Relaxed surfaces of Mn3Co3Ga2 (P-4m2)

Miller indices refer to the conventional cell with roughly a = 4.1 Å, c = 5.8 Å. A slab's termination, or an adsorbate's site, needn't be the most stable one. Unless it was free, the lattice is the bulk crystal's, which may come from another functional.

A (001) slab (6 Co, 4 Ga and 6 Mn atoms, net moment 13.2 μB), relaxed in r2SCAN with the first 8 atoms held:
16
Lattice="4.0585 0 0 0 4.0585 0 0 0 24.516" pbc="T T F"
Co 0 0 10.083
Co 2.029 2.029 10.083
Mn 2.029 0 11.49
Ga 0 2.029 11.467
Mn 0 0 13.026
Co 2.029 2.029 13.026
Ga 2.029 0 14.586
Mn 0 2.029 14.563
Mn 0 0 6.864
Co 2.029 2.029 7.154
Ga 2.029 0 8.678
Mn 0 2.029 8.66
Co 0 0 16.003
Co 2.029 2.029 15.994
Ga 0 2.029 17.302
Mn 2.029 0 17.418

A (100) slab (9 Co, 6 Ga and 9 Mn atoms, net moment 19.6 μB), relaxed in r2SCAN with the first 8 atoms held:
24
Lattice="4.0585 0 0 0 5.8864 0 0 0 24.4262" pbc="T T F"
Mn 0 0 11.198
Mn 2.029 1.537 11.198
Co 0 2.943 11.198
Ga 2.029 4.327 11.198
Co 2.029 0 13.228
Ga 0 1.559 13.228
Co 2.029 2.943 13.228
Mn 0 4.35 13.228
Mn 0 0.019 6.973
Co 0 2.99 7.073
Mn 2.029 1.547 7.229
Ga 2.029 4.324 7.182
Ga 0 1.544 9.139
Mn 0 4.357 9.139
Co 2.029 2.934 9.2
Co 2.029 5.876 9.19
Mn 2.029 1.545 15.247
Co 0 2.927 15.278
Ga 2.029 4.306 15.264
Mn 0 5.878 15.256
Co 2.029 0.042 17.215
Co 2.029 2.865 17.292
Mn 0 4.35 17.333
Ga 0 1.51 17.36

A (112) slab (18 Co, 12 Ga and 18 Mn atoms, net moment 40.4 μB), relaxed in r2SCAN:
48
Lattice="5.7396 0 0 0 8.2215 0 0 0 24.6762" pbc="T T F"
Ga 1.408 2.104 7.087
Mn 4.35 2.103 7.141
Mn 5.723 4.252 7.069
Co 0.04 0.076 7.163
Co 2.833 0.152 7.174
Co 2.806 4.177 7.244
Ga 1.523 6.322 7.239
Mn 4.243 6.315 7.266
Mn 1.443 0.113 9.201
Ga 4.306 0.092 9.17
Mn 2.87 2.215 9.242
Co 0.007 6.339 9.225
Co 0.014 2.204 9.262
Mn 1.421 4.319 9.312
Ga 4.329 4.332 9.31
Co 2.87 6.321 9.285
Co 2.871 0.207 11.304
Mn 5.735 0.214 11.303
Co 2.871 4.324 11.309
Co 5.734 4.319 11.316
Ga 1.422 6.314 11.25
Mn 4.314 6.331 11.271
Ga 1.44 2.329 11.374
Mn 4.302 2.313 11.353
Mn 1.432 4.32 13.323
Ga 4.309 4.305 13.302
Mn 1.444 0.302 13.405
Ga 4.292 0.319 13.426
Co 0.002 2.309 13.367
Co 2.864 2.314 13.361
Co 0.001 6.427 13.372
Mn 2.865 6.419 13.374
Co 0 0.312 15.391
Ga 1.459 2.302 15.367
Mn 4.291 2.315 15.364
Mn 0 4.419 15.434
Co 2.884 4.429 15.415
Co 2.877 0.294 15.451
Ga 1.436 6.541 15.506
Mn 4.313 6.52 15.476
Mn 1.373 0.318 17.41
Ga 4.393 0.311 17.437
Co 5.676 2.456 17.432
Mn 1.481 4.53 17.535
Co 5.703 6.482 17.503
Co 2.91 6.557 17.513
Mn 2.853 2.381 17.607
Ga 4.278 4.529 17.589

A (113) slab (21 Co, 14 Ga and 21 Mn atoms, net moment 46.2 μB), relaxed in r2SCAN with the first 20 atoms held:
56
Lattice="5.7396 0 0 2.8698 10.4293 0 0 0 25.1594" pbc="T T F"
Co 2.87 7.352 10.731
Co 5.74 7.352 10.731
Mn 4.305 9.331 11.082
Ga 7.174 9.318 11.063
Mn 2.87 0.953 11.54
Co 5.74 0.953 11.54
Mn 1.435 3.005 11.999
Ga 4.305 3.018 12.018
Co 2.87 4.983 12.35
Co 5.74 4.983 12.35
Ga 4.305 6.949 12.683
Mn 7.174 6.962 12.701
Mn 2.87 9.014 13.16
Co 5.74 9.014 13.16
Ga 1.435 0.649 13.638
Mn 4.305 0.636 13.619
Co 2.87 2.614 13.97
Co 5.74 2.614 13.97
Ga 1.435 4.58 14.302
Mn 4.305 4.593 14.321
Mn 4.305 10.068 7.149
Ga 7.172 10.086 7.219
Co 2.915 1.606 7.493
Co 5.687 1.652 7.491
Mn 1.461 3.606 7.813
Ga 4.289 3.604 7.77
Mn 2.857 5.709 8.17
Co 5.677 5.638 8.334
Ga 4.356 7.76 8.746
Mn 7.157 7.751 8.729
Co 2.873 9.708 9.116
Co 5.731 9.725 9.126
Ga 1.427 1.255 9.434
Mn 4.315 1.278 9.483
Co 2.873 3.307 9.921
Mn 5.74 3.325 9.913
Mn 4.29 5.374 10.379
Ga 7.192 5.39 10.382
Mn 5.742 6.646 14.803
Co 2.875 6.653 14.791
Mn 4.324 8.703 15.247
Ga 7.178 8.713 15.298
Co 5.754 0.223 15.569
Co 2.875 0.255 15.574
Mn 1.402 2.22 15.905
Ga 4.344 2.216 15.897
Co 5.693 4.316 16.397
Mn 2.813 4.241 16.571
Ga 4.288 6.352 16.93
Mn 7.21 6.399 16.914
Co 2.95 8.379 17.242
Co 5.692 8.356 17.254
Ga 4.337 10.41 17.586
Mn 7.215 10.396 17.564
Co 2.871 2.005 17.88
Mn 5.853 2.341 18.113
